Relaxed structures from a DFT study of Cu on Ta's site in Ta2O5 (C2/c)

They can include metastable forms and reference structures, such as a clean host or a free molecule. Learned potentials proposed many of the starting structures, and made any amorphous part.

A periodic cell (CuO50Ta19, charge +3, atomic moments summing to 2.8 μB), relaxed in r2SCAN:
70
Lattice="6.4114 -7.3006 0.0282 -7.7548 -2.4335 5.341 -5.068 -7.3006 -5.3974" pbc="T T T"
O 1.184 -13.724 -4.278
Ta -0.955 -13.298 -4.096
Ta -3.584 -10.811 -3.953
Cu -3.178 -6.338 -3.721
O -1.788 -14.911 -3.33
O -1.755 -10.089 -3.347
O -4.288 -9.367 -2.869
O -0.748 -12.44 -2.496
O -7.175 -9.99 -2.508
O -0.795 -7.537 -2.532
O -3.259 -11.741 -1.997
O 3.121 -9.478 -1.998
O -3.284 -6.895 -1.927
Ta -1.369 -10.871 -1.387
O 0.434 -10.255 -1.362
Ta -7.845 -8.489 -1.43
O -6.073 -7.759 -1.388
Ta -1.408 -6.065 -1.35
Ta 2.12 -6.069 -1.262
O 0.357 -5.349 -1.288
Ta -4.204 -13.169 -1.237
O -6.057 -12.756 -1.246
Ta -4.312 -8.475 -1.232
Ta 2.196 -10.774 -0.861
O -8.847 -11.766 -0.75
O -2.426 -9.367 -0.687
O -2.562 -14.268 -0.64
O 3.972 -6.941 -0.643
O -2.454 -4.487 -0.617
O -4.949 -10.022 -0.169
O -4.937 -5.167 -0.232
O 1.471 -2.729 -0.198
O -6.203 -15.502 -0.141
O 1.465 -7.557 -0.092
O -4.91 -15.124 -0.038
O -8.048 -14.2 0.156
O -1.475 -11.886 0.153
O -7.864 -9.42 0.16
O -1.431 -7.017 0.219
O -1.48 -2.167 0.185
O -10.343 -10.254 0.649
O -3.997 -12.57 0.695
O -3.953 -7.656 0.678
O 2.418 -5.216 0.771
O -3.999 -2.738 0.781
Ta -8.477 -10.956 1.244
O -6.726 -11.71 1.324
Ta -2.132 -8.541 1.295
O -6.741 -6.812 1.297
Ta -8.507 -6.093 1.254
Ta -1.979 -3.689 1.344
Ta -4.981 -10.96 1.43
O -0.345 -9.237 1.375
Ta -4.979 -6.096 1.397
O -0.251 -4.375 1.46
Ta 1.34 -8.377 1.553
O -3.151 -10.102 2.025
O -3.099 -5.193 1.999
O -9.575 -7.568 2.101
O -5.673 -9.491 2.537
O -5.606 -4.574 2.466
O 0.717 -6.963 2.637
O -8.514 -5.143 2.823
O -2.139 -7.577 2.861
O -4.642 -6.947 3.333
O -4.641 -2.038 3.383
Ta -2.81 -6.033 3.926
Ta -2.782 -10.943 3.958
O -1.006 -10.285 4.028
Ta -5.607 -3.621 4.054

A periodic cell (CuO120Ta47, charge -4), relaxed in r2SCAN:
168
Lattice="-12.8228 0 -0.0563 -3.7247 7.3006 -10.7666 -3.7247 -7.3006 -10.7666" pbc="T T T"
O -7.905 0.309 -20.172
O -10.622 -0.37 -19.518
O -13.132 0.25 -18.983
O -15.983 -0.308 -18.717
O -12.093 -2.109 -18.18
O -18.485 0.308 -18.066
Ta -16.722 1.212 -17.684
Ta -10.255 -1.172 -17.624
O -8.483 -0.501 -17.477
O -14.899 1.903 -17.476
Ta -6.692 -1.178 -17.433
Ta -13.143 1.23 -17.403
O -17.67 -2.114 -16.879
O -11.251 0.344 -16.854
O -17.676 2.785 -16.867
O -7.348 -2.717 -16.297
O -13.739 -0.29 -16.291
O -7.358 2.143 -16.289
O -10.262 -2.179 -16.055
O -16.658 0.267 -16.032
O -10.244 2.7 -16.012
O -12.753 -2.813 -15.508
O -12.758 2.09 -15.481
O -6.366 -0.376 -15.435
Ta -17.31 -1.211 -14.963
Ta -10.883 -3.672 -14.927
O -15.551 -1.963 -14.853
Ta -10.928 1.199 -14.918
Ta -17.352 3.63 -14.941
O -9.115 -4.385 -14.838
O -9.143 0.488 -14.818
O -15.565 2.93 -14.824
Ta -7.333 -3.662 -14.728
Ta -13.767 -1.288 -14.713
Ta -7.37 1.182 -14.728
Ta -13.803 3.657 -14.716
O -11.926 -0.343 -14.201
O -11.902 4.492 -14.177
O -5.518 -2.787 -14.148
O -5.52 2.071 -14.138
O -14.394 -4.569 -13.715
O -8.034 -2.177 -13.61
O -14.459 0.258 -13.636
O -8.023 2.694 -13.598
O -14.395 5.124 -13.608
O -17.325 -5.135 -13.389
O -10.875 -2.718 -13.358
O -17.332 -0.286 -13.359
O -17.338 4.586 -13.359
O -10.906 2.14 -13.332
O -7.014 -4.533 -12.786
O -13.373 -2.058 -12.849
O -7.021 0.338 -12.766
O -13.418 2.752 -12.8
O -7.02 5.21 -12.765
Ta -11.573 -6.072 -12.238
O -9.804 -5.358 -12.171
Ta -5.162 -3.625 -12.195
O -16.241 -2.892 -12.164
Ta -11.639 -1.245 -12.235
O -9.82 -0.5 -12.169
Ta -5.181 1.213 -12.202
O -16.226 1.92 -12.152
Ta -11.57 3.65 -12.225
Ta -5.165 6.101 -12.193
Ta -14.444 1.217 -12.068
O -9.795 4.361 -12.135
Ta -8.029 -6.06 -12.028
Ta -14.537 -3.82 -11.965
Ta -8.077 -1.206 -12.04
Ta -8.021 3.666 -12.031
Ta -14.433 6.151 -11.995
O -12.566 -4.529 -11.483
O -6.19 -2.091 -11.454
O -12.605 0.346 -11.487
O -6.194 2.763 -11.461
O -12.569 5.169 -11.53
O -15.162 -5.246 -11.138
O -15.124 4.557 -10.979
O -8.704 -2.686 -10.909
O -15.101 -0.281 -10.939
O -8.702 2.151 -10.923
O -8.704 7.027 -10.927
O -11.541 -7.035 -10.67
O -11.565 -2.146 -10.654
O -5.177 -4.609 -10.641
O -5.178 0.263 -10.624
O -11.572 2.685 -10.649
O -5.176 5.104 -10.642
O -14.011 6.84 -10.197
O -7.752 -5.2 -10.137
O -14.102 -2.811 -10.132
O -7.688 -0.35 -10.096
O -14.093 2.075 -10.118
O -7.688 4.508 -10.091
Ta -12.31 6.086 -9.56
Ta -5.74 -6.169 -9.531
O -10.47 -4.372 -9.458
Ta -12.268 -3.709 -9.536
Ta -5.853 -1.258 -9.527
Ta -12.258 1.187 -9.549
Ta -5.853 3.63 -9.511
O -10.483 5.351 -9.48
Cu -15.141 -6.18 -9.377
O -4.071 -1.942 -9.427
Ta -15.108 -1.271 -9.377
O -10.478 0.479 -9.446
Ta -8.706 1.187 -9.352
O -4.076 2.91 -9.421
Ta -15.124 3.63 -9.394
Ta -8.697 -3.705 -9.349
Ta -8.738 6.073 -9.346
O -6.86 -2.785 -8.776
O -13.276 -0.349 -8.811
O -6.862 2.074 -8.783
O -13.269 4.486 -8.806
O -13.119 -5.177 -8.715
O -2.986 -4.551 -8.263
O -9.37 2.697 -8.254
O -9.369 -2.159 -8.234
O -2.962 0.252 -8.217
O -2.949 5.11 -8.22
O -12.233 -2.666 -7.988
O -5.849 -0.278 -7.96
O -12.255 2.143 -7.973
O -5.847 -5.154 -7.923
O -5.841 4.586 -7.945
O -14.751 -2.08 -7.451
O -8.388 -4.533 -7.414
O -8.35 0.342 -7.414
O -14.765 2.757 -7.439
Ta -6.475 -3.687 -6.855
Ta -12.908 -1.22 -6.865
Ta -12.935 3.663 -6.869
Ta -6.51 1.218 -6.834
O -11.151 4.354 -6.769
Ta -2.948 -3.699 -6.726
O -4.744 -2.929 -6.728
Ta -9.358 -1.222 -6.657
O -11.141 -0.495 -6.75
O -4.732 1.925 -6.748
Ta -9.375 3.654 -6.672
Ta -2.955 1.213 -6.646
O -7.537 -2.1 -6.095
O -13.943 0.338 -6.123
O -7.523 2.762 -6.111
O -10.028 2.127 -5.6
O -10.057 -2.707 -5.545
O -3.629 -0.278 -5.529
O -12.923 -2.169 -5.283
O -6.497 0.255 -5.27
O -12.924 2.686 -5.302
O -9.008 -0.353 -4.721
O -2.61 2.074 -4.705
O -2.609 -2.769 -4.635
Ta -7.204 -1.258 -4.158
Ta -13.595 1.185 -4.178
O -5.413 -1.95 -4.052
O -11.817 0.486 -4.085
Ta -3.642 -1.252 -3.957
Ta -10.05 1.233 -3.977
O -1.785 -0.351 -3.371
O -8.172 2.074 -3.43
O -4.29 0.256 -2.834
O -7.184 -0.287 -2.588
O -9.682 0.347 -2.063
O -12.496 -0.51 -1.429
O -2.473 0.335 -0.698

A periodic cell (CuO120Ta47, charge -2, atomic moments summing to 1.9 μB), relaxed in r2SCAN:
168
Lattice="-12.8228 0 -0.0563 -3.7247 7.3006 -10.7666 -3.7247 -7.3006 -10.7666" pbc="T T T"
O -17.772 -0.388 -20.922
O -7.73 0.484 -20.171
O -10.561 -0.357 -19.537
O -13.093 0.26 -18.982
O -15.972 -0.288 -18.719
O -12.081 -2.096 -18.177
O -18.487 0.344 -18.175
Ta -10.247 -1.186 -17.61
Ta -16.679 1.228 -17.648
O -8.47 -0.493 -17.502
O -14.889 1.926 -17.52
Ta -6.686 -1.174 -17.441
Ta -13.118 1.225 -17.404
O -17.672 -2.092 -16.893
O -17.67 2.781 -16.878
O -11.257 0.341 -16.847
O -7.347 -2.697 -16.299
O -13.756 -0.28 -16.281
O -7.359 2.154 -16.292
O -16.67 0.268 -16.056
O -10.249 -2.171 -16.041
O -10.243 2.691 -16.018
O -12.753 -2.8 -15.497
O -6.354 -0.354 -15.464
O -12.76 2.094 -15.475
Ta -17.326 -1.232 -14.952
Ta -10.9 -3.673 -14.92
O -15.559 -1.956 -14.853
Ta -10.931 1.196 -14.898
Ta -17.341 3.627 -14.943
O -9.126 -4.382 -14.836
O -9.146 0.491 -14.813
O -15.558 2.93 -14.833
Ta -7.351 -3.663 -14.738
Ta -13.776 -1.281 -14.709
Ta -7.37 1.19 -14.728
Ta -13.792 3.66 -14.715
O -5.521 -2.783 -14.151
O -11.937 -0.353 -14.171
O -11.915 4.508 -14.164
O -5.524 2.077 -14.142
O -14.429 -4.616 -13.643
O -8.035 -2.175 -13.61
O -14.454 0.253 -13.626
O -8.029 2.698 -13.602
O -14.41 5.136 -13.591
O -17.325 -5.137 -13.379
O -17.335 -0.277 -13.373
O -17.333 4.586 -13.366
O -10.897 -2.722 -13.346
O -10.916 2.155 -13.328
O -7.008 -4.525 -12.789
O -13.415 -2.11 -12.808
O -7.026 0.336 -12.775
O -13.424 2.765 -12.794
O -7.014 5.207 -12.773
Ta -11.565 -6.069 -12.23
Ta -5.169 -3.628 -12.197
O -16.229 -2.925 -12.16
Ta -11.642 -1.251 -12.223
Ta -5.184 1.221 -12.2
O -16.228 1.925 -12.156
Ta -11.586 3.669 -12.214
Ta -5.171 6.094 -12.199
O -9.788 -5.362 -12.15
O -9.837 -0.521 -12.147
Ta -14.447 1.223 -12.063
O -9.805 4.368 -12.128
Ta -8.01 -6.059 -12.021
Ta -14.51 -3.791 -11.96
Ta -8.07 -1.206 -12.04
Ta -8.03 3.665 -12.033
Ta -14.45 6.158 -12.004
O -12.56 -4.529 -11.48
O -6.196 -2.092 -11.46
O -12.61 0.335 -11.479
O -6.191 2.772 -11.459
O -12.59 5.197 -11.49
O -15.108 -5.196 -10.962
O -15.121 4.586 -10.959
O -8.703 -2.706 -10.915
O -15.114 -0.277 -10.943
O -8.701 2.155 -10.923
O -8.687 7.031 -10.922
O -11.544 -7.029 -10.662
O -5.175 -4.599 -10.634
O -11.582 -2.172 -10.638
O -5.181 0.258 -10.631
O -11.584 2.691 -10.648
O -5.17 5.127 -10.629
O -7.694 -5.21 -10.111
O -14.092 -2.793 -10.115
O -7.692 -0.355 -10.096
O -14.099 2.078 -10.118
O -7.685 4.516 -10.091
Ta -5.696 -6.154 -9.516
Ta -12.256 -3.703 -9.533
Ta -5.851 -1.254 -9.521
Ta -12.257 1.187 -9.543
Ta -5.848 3.629 -9.509
O -10.481 5.38 -9.466
Ta -12.298 6.097 -9.549
O -10.473 -4.387 -9.441
Ta -8.686 -3.709 -9.358
O -4.071 -1.949 -9.422
Ta -15.112 -1.257 -9.38
O -10.48 0.482 -9.445
Ta -8.704 1.188 -9.353
O -4.071 2.919 -9.423
Ta -15.116 3.629 -9.391
Cu -15.023 -6.088 -9.282
Ta -8.716 6.073 -9.349
O -13.231 -5.219 -8.783
O -6.86 -2.79 -8.777
O -13.274 -0.356 -8.803
O -6.862 2.078 -8.78
O -13.274 4.508 -8.802
O -2.944 -4.605 -8.238
O -9.365 -2.18 -8.232
O -2.959 0.257 -8.212
O -9.371 2.696 -8.244
O -2.965 5.124 -8.219
O -12.254 -2.711 -7.968
O -5.849 -0.276 -7.956
O -12.262 2.153 -7.972
O -5.834 -5.145 -7.943
O -5.843 4.584 -7.939
O -8.367 -4.539 -7.403
O -14.764 -2.091 -7.442
O -8.355 0.339 -7.412
O -14.77 2.771 -7.438
Ta -12.92 -1.216 -6.86
Ta -12.931 3.668 -6.867
Ta -6.496 -3.674 -6.842
O -11.146 -0.507 -6.763
Ta -6.514 1.224 -6.833
O -11.15 4.364 -6.768
Ta -2.955 -3.678 -6.698
O -4.737 -2.942 -6.742
Ta -9.362 -1.221 -6.668
O -4.736 1.929 -6.745
Ta -9.374 3.66 -6.67
Ta -2.958 1.225 -6.644
O -7.531 -2.105 -6.092
O -13.943 0.338 -6.12
O -7.528 2.77 -6.103
O -10.036 2.151 -5.568
O -10.052 -2.701 -5.537
O -3.633 -0.272 -5.527
O -12.929 -2.168 -5.282
O -6.509 0.258 -5.267
O -12.932 2.696 -5.296
O -2.617 -2.783 -4.686
O -9.019 -0.351 -4.721
O -2.615 2.081 -4.702
Ta -7.196 -1.248 -4.151
Ta -13.595 1.191 -4.176
O -5.41 -1.946 -4.054
O -11.82 0.487 -4.087
Ta -3.636 -1.245 -3.961
Ta -10.047 1.211 -3.974
O -1.786 -0.354 -3.378
O -8.188 2.08 -3.418
O -4.279 0.256 -2.825
O -7.177 -0.277 -2.584
O -9.681 0.346 -2.047
O -12.502 -0.49 -1.419
O -2.441 0.341 -0.682

A periodic cell (CuO120Ta47, atomic moments summing to 1.8 μB), relaxed in r2SCAN:
168
Lattice="-12.8228 0 -0.0563 -3.7247 7.3006 -10.7666 -3.7247 -7.3006 -10.7666" pbc="T T T"
O -17.705 -0.376 -20.963
O -7.963 0.323 -20.213
O -10.599 -0.349 -19.537
O -13.084 0.285 -19.03
O -15.951 -0.301 -18.707
O -12.088 -2.083 -18.186
O -18.419 0.31 -18.036
Ta -10.227 -1.19 -17.599
Ta -16.641 1.188 -17.588
O -8.455 -0.487 -17.512
Ta -13.084 1.279 -17.47
O -14.851 1.944 -17.504
Ta -6.66 -1.163 -17.418
O -17.65 -2.102 -16.852
O -11.248 0.358 -16.871
O -17.637 2.775 -16.876
O -13.77 -0.262 -16.393
O -7.332 -2.695 -16.281
O -7.326 2.131 -16.325
O -10.24 -2.156 -16.03
O -16.589 0.267 -15.976
O -10.223 2.726 -16.035
O -12.747 -2.752 -15.494
O -12.74 2.096 -15.507
O -6.324 -0.366 -15.417
Ta -10.905 -3.659 -14.911
Ta -17.305 -1.235 -14.919
Ta -10.896 1.222 -14.94
Ta -17.327 3.635 -14.946
O -9.129 -4.353 -14.812
O -15.521 -1.95 -14.807
Ta -13.763 -1.179 -14.824
O -9.123 0.501 -14.831
O -15.541 2.942 -14.845
Ta -7.342 -3.658 -14.729
Ta -7.342 1.2 -14.742
Ta -13.77 3.645 -14.748
O -11.915 -0.335 -14.189
O -11.902 4.518 -14.186
O -5.49 -2.803 -14.108
O -5.497 2.076 -14.143
O -14.418 0.291 -13.662
O -8.003 -2.153 -13.606
O -8.008 2.698 -13.616
O -14.394 5.128 -13.624
O -14.461 -4.631 -13.536
O -10.911 -2.667 -13.352
O -10.899 2.159 -13.353
O -17.346 4.594 -13.371
O -17.329 -5.17 -13.343
O -17.31 -0.294 -13.329
O -13.417 -2.022 -12.864
O -7.019 -4.533 -12.763
O -6.987 0.36 -12.772
O -13.405 2.771 -12.814
O -7.024 5.218 -12.795
Ta -11.591 -6.103 -12.222
O -9.837 -5.34 -12.167
Ta -5.168 -3.66 -12.187
Ta -11.496 -1.128 -12.25
Ta -5.15 1.243 -12.2
O -16.194 1.938 -12.158
Ta -11.567 3.665 -12.227
Ta -5.198 6.104 -12.213
Ta -8.071 -6.094 -12.111
Ta -14.301 -3.463 -12.114
O -9.748 -0.446 -12.116
Ta -14.418 1.234 -12.073
O -9.791 4.373 -12.148
O -16.172 -3.084 -12.033
Ta -7.967 -1.188 -12.043
Ta -8.021 3.665 -12.046
Ta -14.436 6.101 -12.029
O -6.159 -2.079 -11.456
O -12.573 0.358 -11.505
O -6.177 2.784 -11.46
O -12.575 5.187 -11.504
O -12.762 -4.597 -11.434
O -15.068 -0.305 -10.972
O -15.11 4.583 -10.953
O -8.686 -2.672 -10.929
O -8.692 2.167 -10.921
O -8.703 7.037 -10.94
O -11.625 -2.18 -10.739
O -11.567 2.696 -10.657
O -11.519 -7.024 -10.646
O -5.244 -4.595 -10.595
O -5.158 0.289 -10.617
O -5.182 5.147 -10.638
O -16.233 -6.292 -10.29
O -7.777 -5.205 -10.096
O -14.137 -2.858 -10.13
O -7.664 -0.334 -10.083
O -14.087 2.081 -10.126
O -7.687 4.525 -10.102
Ta -6.096 -6.022 -9.522
O -10.464 -4.337 -9.473
Ta -12.246 -3.658 -9.514
Ta -5.827 -1.207 -9.505
Ta -12.248 1.211 -9.536
Ta -5.844 3.642 -9.518
O -10.487 5.345 -9.484
Ta -12.298 6.082 -9.538
O -4.058 -1.93 -9.417
Ta -15.11 -1.228 -9.369
O -10.471 0.489 -9.45
Ta -8.699 1.205 -9.351
O -4.069 2.933 -9.413
Ta -15.113 3.636 -9.372
Ta -8.748 6.051 -9.369
Cu -14.677 -6.03 -9.332
Ta -8.73 -3.574 -9.327
O -6.853 -2.759 -8.776
O -13.267 -0.347 -8.82
O -6.859 2.098 -8.767
O -13.264 4.505 -8.793
O -13.075 -5.194 -8.712
O -15.663 -4.627 -8.349
O -9.39 -2.104 -8.24
O -2.956 0.276 -8.227
O -9.374 2.698 -8.228
O -2.933 5.141 -8.213
O -12.211 -2.649 -7.984
O -12.251 2.157 -7.96
O -5.878 -5.145 -7.932
O -5.836 -0.26 -7.926
O -5.845 4.61 -7.95
O -14.737 -2.095 -7.462
O -8.35 -4.477 -7.427
O -8.351 0.362 -7.396
O -14.762 2.774 -7.432
Ta -12.932 -1.187 -6.851
Ta -2.899 -3.73 -6.751
Ta -6.477 -3.586 -6.826
O -4.695 -2.969 -6.781
Ta -6.515 1.248 -6.819
Ta -12.926 3.672 -6.846
O -11.149 4.378 -6.755
O -11.154 -0.457 -6.748
O -4.736 1.954 -6.729
Ta -9.372 3.682 -6.668
Ta -9.389 -1.159 -6.637
Ta -2.966 1.239 -6.644
O -7.521 -2.061 -6.092
O -13.946 0.352 -6.123
O -7.532 2.792 -6.08
O -10.031 -2.683 -5.557
O -3.628 -0.283 -5.559
O -10.045 2.199 -5.516
O -12.921 -2.154 -5.289
O -12.928 2.697 -5.275
O -6.518 0.286 -5.248
O -2.604 -2.793 -4.703
O -9.029 -0.324 -4.716
O -2.618 2.081 -4.698
Ta -13.601 1.196 -4.17
O -5.411 -1.953 -4.08
Ta -7.178 -1.24 -4.147
O -11.823 0.496 -4.08
Ta -3.617 -1.278 -4.007
Ta -10.054 1.212 -3.96
O -1.81 -0.351 -3.398
O -8.218 2.12 -3.387
O -4.334 0.255 -2.897
O -7.192 -0.271 -2.567
O -9.695 0.343 -2.045
O -12.496 -0.535 -1.451
O -2.501 0.357 -0.725

A periodic cell (CuO120Ta47, charge +2, atomic moments summing to 3.6 μB), relaxed in r2SCAN:
168
Lattice="-12.8228 0 -0.0563 -3.7247 7.3006 -10.7666 -3.7247 -7.3006 -10.7666" pbc="T T T"
O -17.767 -0.304 -20.861
Cu -18.563 1.151 -19.819
O -10.539 -0.341 -19.576
O -13.051 0.303 -19.069
O -15.927 -0.284 -18.714
O -12.063 -2.06 -18.196
O -18.41 0.327 -18.069
Ta -10.203 -1.189 -17.609
O -8.432 -0.46 -17.568
Ta -16.584 1.229 -17.585
Ta -13.048 1.266 -17.497
O -14.82 1.973 -17.538
Ta -6.669 -1.192 -17.391
O -17.654 -2.094 -16.858
O -11.233 0.364 -16.891
O -17.633 2.779 -16.886
O -13.769 -0.254 -16.425
O -7.362 -2.693 -16.294
O -7.333 2.153 -16.311
O -10.232 2.728 -16.054
O -10.219 -2.144 -16.033
O -16.593 0.276 -16.003
O -12.744 -2.733 -15.504
O -12.735 2.084 -15.53
O -6.317 -0.353 -15.442
Ta -17.312 3.632 -14.953
Ta -10.921 -3.633 -14.921
Ta -17.299 -1.226 -14.925
Ta -10.873 1.226 -14.941
O -15.536 2.928 -14.875
O -9.151 -4.355 -14.803
O -15.517 -1.932 -14.821
Ta -13.762 -1.151 -14.841
O -9.115 0.495 -14.835
Ta -13.751 3.604 -14.797
Ta -7.373 -3.659 -14.726
Ta -7.336 1.209 -14.735
O -11.914 -0.323 -14.196
O -5.498 2.085 -14.151
O -11.94 4.537 -14.192
O -5.508 -2.786 -14.127
O -14.421 0.318 -13.688
O -14.461 5.116 -13.687
O -14.485 -4.614 -13.55
O -8.015 -2.141 -13.619
O -8.019 2.708 -13.627
O -10.926 -2.658 -13.355
O -10.908 2.18 -13.367
O -17.345 4.593 -13.378
O -17.356 -5.154 -13.35
O -17.313 -0.281 -13.341
O -13.432 -2.003 -12.881
O -7.046 -4.522 -12.778
O -6.993 0.367 -12.778
O -13.422 2.795 -12.831
O -7.029 5.229 -12.803
Ta -11.627 -6.076 -12.261
Ta -11.509 -1.117 -12.251
Ta -5.175 -3.615 -12.225
Ta -5.154 1.254 -12.201
O -16.201 1.958 -12.166
Ta -11.584 3.679 -12.24
O -9.806 4.383 -12.153
Ta -5.2 6.093 -12.223
Ta -8.071 -6.09 -12.129
O -9.868 -5.376 -12.116
Ta -14.323 -3.438 -12.129
O -16.192 -3.041 -12.066
O -9.764 -0.441 -12.109
Ta -14.43 1.244 -12.088
Ta -8.036 3.669 -12.057
Ta -14.444 6.06 -12.139
Ta -7.978 -1.18 -12.049
O -12.788 -4.577 -11.46
O -6.176 -2.057 -11.471
O -12.585 0.375 -11.512
O -6.178 2.799 -11.47
O -12.602 5.222 -11.492
O -15.08 -0.29 -10.986
O -8.693 7.036 -10.956
O -8.695 -2.676 -10.937
O -8.697 2.181 -10.928
O -15.094 4.683 -10.901
O -16.034 -5.869 -10.684
O -11.659 -2.177 -10.741
O -11.586 2.721 -10.665
O -11.739 -7.02 -10.639
O -5.267 -4.54 -10.62
O -5.167 0.301 -10.617
O -5.175 5.173 -10.628
O -7.769 -5.2 -10.069
O -14.175 -2.856 -10.145
O -7.677 -0.325 -10.088
O -14.1 2.11 -10.141
O -7.667 4.529 -10.113
O -3.866 -6.604 -9.772
Ta -6.107 -5.96 -9.57
O -10.498 -4.329 -9.48
Ta -12.288 -3.654 -9.539
Ta -5.842 -1.192 -9.508
O -10.484 0.509 -9.456
Ta -12.258 1.22 -9.547
Ta -5.843 3.639 -9.528
O -10.428 5.341 -9.464
Ta -12.194 6.019 -9.495
O -4.073 -1.921 -9.423
Ta -15.132 -1.208 -9.38
Ta -8.708 1.215 -9.358
O -4.059 2.946 -9.435
Ta -15.114 3.636 -9.36
Ta -8.662 6.07 -9.38
Ta -8.775 -3.532 -9.314
O -6.869 -2.75 -8.779
O -13.281 -0.334 -8.829
O -6.86 2.107 -8.77
O -13.258 4.53 -8.794
O -13.171 -5.204 -8.742
O -2.898 -4.663 -8.237
O -9.412 -2.081 -8.244
O -2.971 0.294 -8.236
O -9.372 2.719 -8.239
O -2.931 5.174 -8.218
O -5.85 -5.139 -7.959
O -12.251 -2.655 -8.002
O -12.268 2.173 -7.97
O -5.836 4.608 -7.954
O -5.849 -0.253 -7.923
O -14.76 -2.085 -7.469
O -8.342 -4.47 -7.44
O -8.364 0.376 -7.4
O -14.774 2.8 -7.444
Ta -12.95 -1.18 -6.862
Ta -6.494 -3.574 -6.841
O -4.707 -2.949 -6.78
O -11.17 -0.452 -6.754
Ta -6.523 1.256 -6.822
Ta -12.919 3.669 -6.833
O -11.15 4.393 -6.77
Ta -2.922 -3.689 -6.705
O -4.747 1.964 -6.73
Ta -9.367 3.702 -6.683
Ta -9.406 -1.128 -6.623
Ta -2.978 1.248 -6.647
O -7.525 -2.053 -6.09
O -13.961 0.364 -6.131
O -7.544 2.805 -6.078
O -10.031 -2.688 -5.578
O -3.639 -0.275 -5.563
O -10.057 2.222 -5.528
O -12.936 -2.149 -5.299
O -12.931 2.706 -5.267
O -6.538 0.301 -5.24
O -2.612 -2.792 -4.719
O -9.053 -0.308 -4.723
O -2.63 2.096 -4.705
Ta -7.187 -1.226 -4.154
Ta -13.625 1.202 -4.171
O -5.425 -1.938 -4.072
O -11.845 0.501 -4.09
Ta -3.624 -1.272 -4.013
Ta -10.092 1.238 -3.976
O -1.83 -0.346 -3.406
O -8.236 2.124 -3.362
O -4.352 0.272 -2.91
O -7.228 -0.267 -2.555
O -9.743 0.341 -2.05
O -12.503 -0.534 -1.463
O -2.488 0.378 -0.725
